Relaxed point defects in V5SiC2 (I4/mcm)

Each is one defect in a periodic cell, named by the atoms that it adds and removes. Nearby atoms may have rearranged, and its site needn't be the most stable one. Unless it was free, the lattice is the bulk crystal's, which may come from another functional.

Rh in place of one Si atom (C20RhSi9V50), relaxed in r2SCAN:
80
Lattice="8.5505 2.8502 -5.2182 -2.8502 8.5505 -5.2182 -2.8502 8.5505 5.2182" pbc="T T T"
V 6.592 7.657 -6.607
V 4.786 9.418 -6.591
V 1.957 10.509 -6.607
V 3.718 12.315 -6.591
V 5.699 5.709 -5.221
C 2.012 6.529 -5.217
C -0.835 7.705 -5.221
C 4.864 7.716 -5.216
V 2.845 8.543 -5.215
C 0.838 9.38 -5.219
C 3.683 10.556 -5.218
V 0.009 11.402 -5.221
C 2.016 12.236 -5.216
C 4.855 13.418 -5.218
V 2.842 14.256 -5.215
C 0.829 15.089 -5.217
C 3.68 16.263 -5.219
C 2.005 17.936 -5.221
V 4.805 3.742 -3.831
V 1.958 4.806 -3.825
V 7.637 4.833 -3.847
V -1.936 6.568 -3.847
V 3.742 6.595 -3.825
V 0.895 7.658 -3.831
V 6.588 7.66 -3.826
V 4.803 9.444 -3.826
V -0.868 9.464 -3.847
V 1.96 10.513 -3.826
V -1.958 12.295 -3.831
V 3.744 12.298 -3.826
V 0.894 13.359 -3.825
V -0.894 15.143 -3.825
V 1.958 16.206 -3.831
V 0.868 19.037 -3.847
Si 2.853 2.851 -2.609
Si 0.002 5.698 -2.609
Si 5.698 5.703 -2.609
Rh -2.85 8.55 -2.606
Si 2.848 8.55 -2.609
Si 0.002 11.403 -2.609
Si -2.85 14.248 -2.609
Si 2.85 14.253 -2.609
Si -0.002 17.099 -2.609
V 0.896 3.743 -1.392
V 3.741 4.812 -1.39
V 1.959 6.588 -1.39
V -0.867 7.636 -1.373
V 4.804 7.657 -1.392
V 0.893 9.442 -1.389
V -1.936 10.533 -1.373
V 3.741 10.506 -1.395
V -3.742 12.294 -1.389
V 1.957 12.297 -1.392
V -0.888 13.36 -1.39
V 4.806 13.359 -1.395
V 0.888 15.141 -1.39
V -1.957 16.204 -1.392
C 0.845 2.016 -0.003
C -0.83 3.688 -0.001
C 2.022 4.862 0.001
V 0.008 5.695 0.003
C -2.005 6.533 0
C 0.834 7.715 0.002
V 2.842 8.549 -0.003
V -2.85 8.55 0.04
C -0.833 9.395 0
C 2.013 10.571 -0.001
V 0.005 11.408 0.003
C -2.014 12.235 0.002
C 3.685 12.246 -0.003
C 0.838 13.422 0.001
V -2.849 14.242 -0.003
V -0.894 7.653 1.393
V 0.891 9.438 1.392
V -1.953 10.507 1.393
V -3.737 12.291 1.392
Si -2.85 8.55 2.61
V -1.956 6.592 3.823
V -0.891 9.445 3.823
V -2.85 8.55 5.18

Rh in place of one C atom (C19RhSi10V50), relaxed in r2SCAN:
80
Lattice="8.5505 2.8502 -5.2182 -2.8502 8.5505 -5.2182 -2.8502 8.5505 5.2182" pbc="T T T"
V 3.746 10.512 -9.05
V 4.782 13.314 -9.058
Si 5.7 11.392 -7.83
V 6.564 7.678 -6.616
V 4.798 9.461 -6.606
V 1.965 10.51 -6.613
V 3.77 12.306 -6.615
V 5.682 5.699 -5.218
C 2.023 6.529 -5.218
C -0.834 7.693 -5.218
C 4.857 7.726 -5.218
V 2.857 8.553 -5.218
C 0.859 9.347 -5.218
C 3.676 10.586 -5.218
V 0.043 11.264 -5.218
C 2.03 12.223 -5.218
C 4.879 13.426 -5.218
V 2.88 14.257 -5.218
C 0.799 15.048 -5.218
C 3.686 16.269 -5.218
C 2.015 17.92 -5.218
V 2.852 19.918 -5.218
V 4.804 3.751 -3.831
V 1.957 4.809 -3.839
V -1.953 6.582 -3.825
V 3.743 6.598 -3.819
V 0.904 7.647 -3.828
V 6.564 7.678 -3.82
V -0.879 9.404 -3.816
V 4.798 9.461 -3.83
V 1.965 10.51 -3.824
V -2.114 12.133 -3.781
V 3.77 12.306 -3.821
V 1.943 16.195 -3.819
V 1.072 13.336 -3.73
V -0.92 15.327 -3.727
Si 2.834 2.865 -2.581
Si 0.012 5.685 -2.581
Si 5.745 5.72 -2.633
Si 2.87 8.598 -2.631
Si -0.016 11.416 -2.638
Si 5.7 11.392 -2.607
Si -2.838 14.236 -2.637
Si 2.895 14.271 -2.585
Si 0.02 17.148 -2.588
V 3.922 4.785 -1.489
V 1.93 6.777 -1.491
V 0.736 3.583 -1.437
V 4.794 7.644 -1.399
V -0.903 7.669 -1.402
V 0.898 9.475 -1.395
V -1.945 10.493 -1.391
V 3.746 10.512 -1.386
V -3.74 12.299 -1.387
V 1.954 12.301 -1.387
V 4.782 13.314 -1.378
V -0.893 13.36 -1.379
V 0.893 15.149 -1.399
V -1.946 16.197 -1.39
C 0.839 1.949 0
C -0.893 3.688 0
Rh 2.1 4.955 0
V -0.138 5.754 0
C -2.058 6.566 0
C 0.814 7.736 0
V -2.853 8.569 0
V 2.852 8.579 0
C -0.816 9.386 0
C 2.016 10.575 0
V 0.006 11.4 0
C -2.011 12.229 0
C 3.661 12.21 0
C 0.829 13.421 0
V -2.851 14.248 0
V -0.903 7.669 1.402
V 0.898 9.475 1.395
V -1.945 10.493 1.391
V -3.74 12.299 1.387
V -1.953 6.582 3.825
V -0.879 9.404 3.816

Sc in place of one V atom (C20ScSi10V49), relaxed in r2SCAN:
80
Lattice="8.5505 2.8502 -5.2182 -2.8502 8.5505 -5.2182 -2.8502 8.5505 5.2182" pbc="T T T"
V 3.748 10.498 -9.04
V 6.575 7.668 -6.627
V 4.802 9.457 -6.612
V 1.96 10.514 -6.608
V 3.748 12.299 -6.616
V 5.691 5.705 -5.224
C 2.023 6.541 -5.207
C -0.83 7.716 -5.214
C 4.866 7.726 -5.22
V 2.86 8.553 -5.216
C 0.85 9.381 -5.215
C 3.689 10.574 -5.219
V 0.027 11.389 -5.243
C 2.025 12.236 -5.222
C 4.87 13.422 -5.213
V 2.852 14.252 -5.217
C 0.834 15.08 -5.213
C 3.68 16.274 -5.207
C 2.017 17.93 -5.214
V 7.579 4.727 -3.855
V 4.805 3.744 -3.823
V 1.963 4.814 -3.813
V -1.958 6.595 -3.821
V 3.748 6.596 -3.821
V 0.902 7.658 -3.824
V 6.589 7.679 -3.834
V -0.872 9.439 -3.833
V 4.807 9.452 -3.829
V 1.978 10.506 -3.83
Sc -1.984 12.265 -3.76
V 3.75 12.298 -3.829
V 0.903 13.35 -3.834
V -0.897 15.151 -3.829
V 1.958 16.207 -3.824
Si 2.852 2.851 -2.606
Si 0.001 5.704 -2.607
Si 5.713 5.711 -2.613
Si -2.84 8.561 -2.611
Si 2.859 8.552 -2.608
Si 0.057 11.378 -2.578
Si 2.848 14.25 -2.612
Si -2.871 14.305 -2.578
Si 0.002 17.099 -2.606
V 0.892 3.744 -1.39
V 3.755 4.814 -1.402
V 1.965 6.601 -1.402
V -0.885 7.658 -1.391
V 4.807 7.656 -1.391
V 0.917 9.439 -1.379
V -1.935 10.499 -1.365
V 3.751 10.504 -1.391
V -3.751 12.313 -1.364
V 1.971 12.297 -1.382
V 4.815 13.366 -1.402
V 0.9 15.15 -1.387
V -1.945 16.215 -1.379
V -0.876 13.373 -1.347
C 0.859 1.958 -0.044
C -0.89 3.712 -0.047
C 2.04 4.889 -0.049
V -0.012 5.726 -0.025
C -2.023 6.55 -0.003
C 0.837 7.721 0
V 2.856 8.548 0.004
V -2.85 8.558 0
C -0.823 9.385 0.011
C 2.028 10.568 0.014
V 0.012 11.4 0.015
V 5.701 11.388 -0.006
C -2.009 12.241 0.003
C 3.673 12.217 -0.022
C 0.84 13.418 0.009
V -2.85 14.258 0.015
V -0.895 7.672 1.387
V 0.897 9.446 1.396
V -1.957 10.512 1.398
V -3.742 12.294 1.398
Si -2.85 8.552 2.605
V -1.965 6.607 3.837
V -0.883 9.426 3.814

Sc in place of one Si atom (C20ScSi9V50), relaxed in r2SCAN:
80
Lattice="8.5505 2.8502 -5.2182 -2.8502 8.5505 -5.2182 -2.8502 8.5505 5.2182" pbc="T T T"
V 6.595 7.661 -6.603
V 1.96 10.506 -6.603
V 4.788 9.392 -6.539
V 3.692 12.313 -6.539
V 5.695 5.702 -5.225
C 2.016 6.533 -5.219
C -0.84 7.716 -5.243
C 4.863 7.703 -5.207
V 2.845 8.545 -5.211
C 0.848 9.387 -5.229
C 3.691 10.566 -5.194
V 0.002 11.406 -5.225
C 2.003 12.238 -5.207
C 4.866 13.41 -5.194
V 2.845 14.256 -5.211
C 0.833 15.085 -5.219
C 3.686 16.253 -5.229
C 2.016 17.941 -5.243
V 7.639 4.858 -3.897
V -1.939 6.542 -3.897
V -0.842 9.462 -3.897
V 0.842 19.04 -3.897
V 4.812 3.746 -3.835
V 1.959 4.809 -3.827
V 3.742 6.592 -3.827
V 0.889 7.655 -3.835
V 6.588 7.659 -3.82
V 4.803 9.435 -3.801
V 1.959 10.513 -3.82
V -1.954 12.289 -3.835
V 3.734 12.298 -3.801
V 0.892 13.359 -3.827
V -0.892 15.142 -3.827
V 1.954 16.212 -3.835
Si 2.863 2.858 -2.609
Si 0.002 5.7 -2.609
Si 5.698 5.7 -2.609
Si 2.837 8.543 -2.609
Sc -2.85 8.55 -2.609
Si 0 11.403 -2.609
Si -2.843 14.238 -2.609
Si 2.843 14.264 -2.609
Si 0 17.099 -2.609
V 0.897 3.747 -1.398
V 3.738 4.818 -1.391
V 1.962 6.583 -1.391
V 4.803 7.654 -1.398
V 0.89 9.445 -1.385
V 3.733 10.504 -1.416
V -3.744 12.29 -1.385
V 1.953 12.298 -1.398
V -0.883 13.363 -1.391
V 4.803 13.368 -1.416
V 0.883 15.139 -1.391
V -1.953 16.204 -1.398
V -0.842 7.638 -1.321
V -1.938 10.559 -1.321
C 0.834 2.01 -0.025
C -0.836 3.698 -0.01
C 2.017 4.866 0
V 0.005 5.695 0.007
C -2.016 6.541 0.024
C 0.847 7.713 0.012
V 2.848 8.545 -0.007
C -0.84 9.385 0.024
C 2.002 10.564 -0.01
V 0.005 11.406 0.007
C -2.013 12.248 0.012
C 3.691 12.235 -0.025
C 0.834 13.418 0
V -2.845 14.249 -0.007
V -2.85 8.55 0.086
V -0.884 7.653 1.417
V 0.891 9.438 1.398
V -1.953 10.516 1.417
V -3.738 12.292 1.398
Si -2.85 8.55 2.61
V -1.953 6.583 3.802
V -0.883 9.447 3.802
V -2.85 8.55 5.133

Sc in place of one C atom (C19ScSi10V50), relaxed in r2SCAN:
80
Lattice="8.5505 2.8502 -5.2182 -2.8502 8.5505 -5.2182 -2.8502 8.5505 5.2182" pbc="T T T"
V 3.75 10.526 -9.068
V 4.734 13.275 -9.038
Si 5.705 11.382 -7.837
V 6.575 7.695 -6.617
V 4.815 9.474 -6.595
V 1.976 10.521 -6.618
V 3.765 12.304 -6.625
C 2.049 12.204 -5.252
V 5.674 5.702 -5.226
C 2.029 6.537 -5.236
C -0.827 7.686 -5.239
C 4.857 7.727 -5.229
V 2.864 8.557 -5.215
C 0.864 9.35 -5.219
C 3.687 10.586 -5.207
V 0.037 11.28 -5.232
C 4.886 13.427 -5.23
V 2.897 14.263 -5.234
C 0.749 14.999 -5.225
C 3.693 16.273 -5.226
C 2.019 17.921 -5.232
V 2.858 19.908 -5.238
Sc -0.796 13.456 -4.464
V 4.797 3.751 -3.844
V 1.96 4.813 -3.841
V -1.953 6.577 -3.84
V 3.738 6.596 -3.843
V 0.904 7.64 -3.836
V 6.546 7.675 -3.823
V -0.87 9.387 -3.828
V 4.799 9.456 -3.823
V 1.979 10.495 -3.829
V -2.29 11.957 -3.764
V 3.794 12.304 -3.829
V 1.955 16.205 -3.827
V 1.261 13.314 -3.737
V -0.946 15.512 -3.739
Si -0.022 11.434 -2.681
Si -2.818 14.228 -2.679
Si 2.845 2.875 -2.59
Si 0.017 5.699 -2.594
Si 5.687 5.705 -2.617
Si 2.856 8.552 -2.617
Si 2.951 14.302 -2.574
Si 0.053 17.193 -2.575
V 0.848 3.698 -1.397
V 3.81 4.795 -1.421
V 1.941 6.666 -1.426
V 4.791 7.639 -1.395
V -0.9 7.682 -1.415
V 0.898 9.477 -1.414
V -1.941 10.485 -1.402
V 3.75 10.504 -1.409
V -3.76 12.295 -1.402
V 1.971 12.306 -1.405
V 4.829 13.348 -1.378
V -0.879 13.371 -1.41
V 0.905 15.156 -1.417
V -1.943 16.213 -1.396
C 0.862 1.925 -0.038
C -0.914 3.711 -0.033
V -0.12 5.745 -0.016
C -2.054 6.574 0.004
C 0.796 7.757 -0.042
V -2.844 8.576 0
V 2.857 8.596 -0.022
C -0.811 9.395 -0.001
C 2.019 10.589 -0.017
V 0.008 11.412 -0.023
C -2.005 12.234 -0.019
C 3.665 12.207 -0.04
C 0.833 13.423 -0.022
V -2.837 14.249 -0.025
V -0.904 7.68 1.391
V 0.9 9.5 1.381
V -1.938 10.512 1.387
V -3.71 12.309 1.375
Si -2.84 8.549 2.607
V -1.951 6.575 3.808
V -0.874 9.409 3.801

Nb in place of one V atom (C20NbSi10V49), relaxed in r2SCAN:
80
Lattice="8.5505 2.8502 -5.2182 -2.8502 8.5505 -5.2182 -2.8502 8.5505 5.2182" pbc="T T T"
V 3.743 10.5 -9.043
V 6.58 7.664 -6.618
V 4.803 9.447 -6.612
V 1.962 10.508 -6.613
V 3.745 12.296 -6.615
V 5.69 5.701 -5.222
C 2.017 6.538 -5.212
C -0.835 7.716 -5.215
C 4.863 7.718 -5.221
V 2.855 8.551 -5.218
C 0.842 9.381 -5.217
C 3.686 10.57 -5.221
V 0.022 11.388 -5.235
C 2.023 12.234 -5.223
C 4.868 13.421 -5.221
V 2.85 14.25 -5.219
C 0.833 15.082 -5.215
C 3.68 16.271 -5.21
C 2.013 17.929 -5.216
V 4.805 3.742 -3.825
V 1.958 4.81 -3.82
V 7.607 4.757 -3.837
V -1.96 6.592 -3.824
V 3.742 6.593 -3.825
V 0.896 7.658 -3.824
V 6.584 7.67 -3.829
V -0.882 9.436 -3.827
V 4.806 9.446 -3.829
V 1.974 10.503 -3.832
Nb -1.963 12.289 -3.773
V 3.747 12.296 -3.83
V 0.9 13.352 -3.831
V -0.898 15.15 -3.828
V 1.956 16.206 -3.826
Si 2.851 2.848 -2.609
Si -0.003 5.702 -2.61
Si 5.701 5.705 -2.611
Si 2.854 8.55 -2.609
Si -2.848 8.55 -2.61
Si 0.055 11.377 -2.58
Si 5.698 11.401 -2.612
Si 2.847 14.25 -2.611
Si -2.874 14.306 -2.579
Si 0 17.098 -2.608
V 0.888 3.739 -1.406
V 3.749 4.807 -1.399
V 1.958 6.598 -1.399
V -0.892 7.661 -1.394
V 4.805 7.655 -1.39
V 0.905 9.436 -1.382
V -1.95 10.505 -1.384
V 3.746 10.504 -1.393
V -3.747 12.302 -1.383
V 1.969 12.295 -1.384
V -0.89 13.361 -1.371
V 4.806 13.357 -1.398
V 0.891 15.143 -1.39
V -1.951 16.217 -1.382
C 0.839 1.978 -0.028
C -0.872 3.692 -0.029
C 2.041 4.891 -0.048
V -0.014 5.722 -0.017
C -2.023 6.542 -0.002
C 0.834 7.72 -0.002
V 2.852 8.548 0.002
V -2.852 8.555 -0.002
C -0.829 9.386 0.006
C 2.022 10.566 0.008
V 0.005 11.399 0.01
V 5.697 11.389 -0.003
C -2.016 12.235 0.008
C 3.673 12.221 -0.017
C 0.835 13.415 0.005
V -2.853 14.254 0.01
V -0.9 7.671 1.386
V 0.894 9.444 1.394
V -1.958 10.509 1.394
V -3.745 12.293 1.393
V -1.969 6.599 3.835
V -0.887 9.433 3.821

Nb in place of one Si atom (C20NbSi9V50), relaxed in r2SCAN:
80
Lattice="8.5505 2.8502 -5.2182 -2.8502 8.5505 -5.2182 -2.8502 8.5505 5.2182" pbc="T T T"
V 6.595 7.662 -6.599
V 4.779 9.453 -6.571
V 1.962 10.51 -6.608
V 3.728 12.302 -6.572
V 5.702 5.704 -5.221
C 2.018 6.54 -5.218
C -0.835 7.714 -5.247
C 4.87 7.711 -5.21
V 2.854 8.548 -5.213
C 0.855 9.387 -5.236
C 3.684 10.569 -5.189
V 0.011 11.412 -5.229
C 2.014 12.238 -5.216
C 4.861 13.418 -5.194
V 2.845 14.257 -5.211
C 0.83 15.085 -5.222
C 3.685 16.26 -5.219
C 2.01 17.936 -5.244
V 7.621 4.799 -3.864
V -1.964 6.545 -3.884
V -0.847 9.495 -3.907
V 0.882 19.048 -3.863
V 4.81 3.745 -3.834
V 1.963 4.813 -3.825
V 3.748 6.594 -3.826
V 0.89 7.66 -3.841
V 6.591 7.655 -3.817
V 4.801 9.435 -3.806
V 1.959 10.517 -3.821
V -1.957 12.288 -3.834
V 3.734 12.302 -3.808
V 0.895 13.36 -3.827
V -0.889 15.143 -3.823
V 1.949 16.201 -3.836
Si 2.862 2.859 -2.609
Si 0.002 5.699 -2.614
Si 5.701 5.698 -2.605
Si 2.836 8.545 -2.609
Nb -2.697 8.571 -2.606
Si 0.001 11.409 -2.603
Si 5.698 11.402 -2.608
Si -2.842 14.24 -2.607
Si 2.845 14.264 -2.606
Si 0.006 17.103 -2.611
V 0.897 3.75 -1.397
V 3.739 4.818 -1.391
V 1.963 6.586 -1.387
V 4.804 7.654 -1.399
V 0.889 9.445 -1.378
V 3.733 10.502 -1.409
V -3.75 12.3 -1.381
V 1.955 12.3 -1.397
V -0.881 13.37 -1.387
V 4.802 13.368 -1.407
V 0.887 15.144 -1.388
V -1.949 16.209 -1.401
V -0.854 7.604 -1.312
V -1.959 10.565 -1.325
C 0.834 2.023 -0.042
C -0.833 3.692 -0.007
C 2.018 4.864 0.003
V 0.01 5.69 0.014
C -2.018 6.528 0.045
C 0.85 7.715 0.021
V 2.848 8.549 -0.005
C -0.834 9.391 0.032
C 2.011 10.566 -0.001
V 0.012 11.411 0.01
C -2.009 12.249 0.01
C 3.682 12.231 -0.032
C 0.84 13.424 0.002
V -2.842 14.25 -0.006
V -2.849 8.553 0.103
V -0.884 7.652 1.415
V 0.895 9.439 1.402
V -1.949 10.514 1.412
V -3.734 12.293 1.399
V -1.952 6.589 3.809
V -0.884 9.45 3.804
V -2.85 8.549 5.117

Nb in place of one C atom (C19NbSi10V50), relaxed in r2SCAN:
80
Lattice="8.5505 2.8502 -5.2182 -2.8502 8.5505 -5.2182 -2.8502 8.5505 5.2182" pbc="T T T"
V 3.753 10.526 -9.065
V 4.695 13.237 -9.014
V 6.574 7.697 -6.616
V 4.815 9.476 -6.588
V 1.971 10.526 -6.614
V 3.769 12.302 -6.623
C 2.077 12.203 -5.259
V 5.669 5.701 -5.223
C 2.029 6.537 -5.238
C -0.825 7.687 -5.239
C 4.858 7.727 -5.223
V 2.863 8.558 -5.212
C 0.864 9.357 -5.218
C 3.687 10.584 -5.202
V 0.027 11.299 -5.236
C 4.891 13.426 -5.23
V 2.907 14.267 -5.235
C 0.758 15.008 -5.215
C 3.698 16.274 -5.226
C 2.02 17.921 -5.231
V 2.858 19.902 -5.237
Nb -0.801 13.455 -4.484
V 4.792 3.75 -3.843
V 1.957 4.813 -3.849
V -1.951 6.575 -3.841
V 3.735 6.596 -3.837
V 0.903 7.64 -3.838
V 6.544 7.671 -3.823
V -0.872 9.386 -3.832
V 4.799 9.454 -3.82
V 1.98 10.495 -3.83
V -2.335 11.911 -3.777
V 3.801 12.304 -3.828
V 1.963 16.21 -3.826
V 1.285 13.3 -3.738
V -0.96 15.538 -3.741
Si -0.026 11.434 -2.685
Si -2.818 14.224 -2.682
Si 2.846 2.876 -2.593
Si 0.017 5.703 -2.598
Si 5.676 5.705 -2.611
Si -2.84 8.523 -2.615
Si 2.854 8.551 -2.613
Si 2.962 14.308 -2.567
Si 0.06 17.203 -2.565
V 0.834 3.684 -1.413
V 3.803 4.792 -1.402
V 1.938 6.665 -1.41
V 4.791 7.64 -1.393
V -0.897 7.68 -1.414
V 0.899 9.485 -1.415
V -1.942 10.481 -1.403
V 3.75 10.503 -1.408
V -3.761 12.29 -1.404
V 1.973 12.307 -1.4
V 4.834 13.348 -1.375
V -0.876 13.374 -1.425
V 0.911 15.162 -1.412
V -1.942 16.218 -1.39
C 0.794 7.789 -0.052
C 0.863 1.915 -0.046
C -0.923 3.711 -0.04
V -0.103 5.737 -0.021
C -2.048 6.574 0.005
V -2.842 8.573 0.002
V 2.86 8.607 -0.022
C -0.811 9.396 -0.001
C 2.021 10.596 -0.015
V 0.006 11.415 -0.027
C -2.005 12.234 -0.029
C 3.661 12.205 -0.045
C 0.83 13.423 -0.023
V -2.835 14.248 -0.03
V -0.904 7.679 1.388
V 0.902 9.509 1.381
V -1.938 10.511 1.387
V -3.705 12.31 1.375
Si -2.839 8.548 2.608
V -1.951 6.576 3.807
V -0.876 9.406 3.799
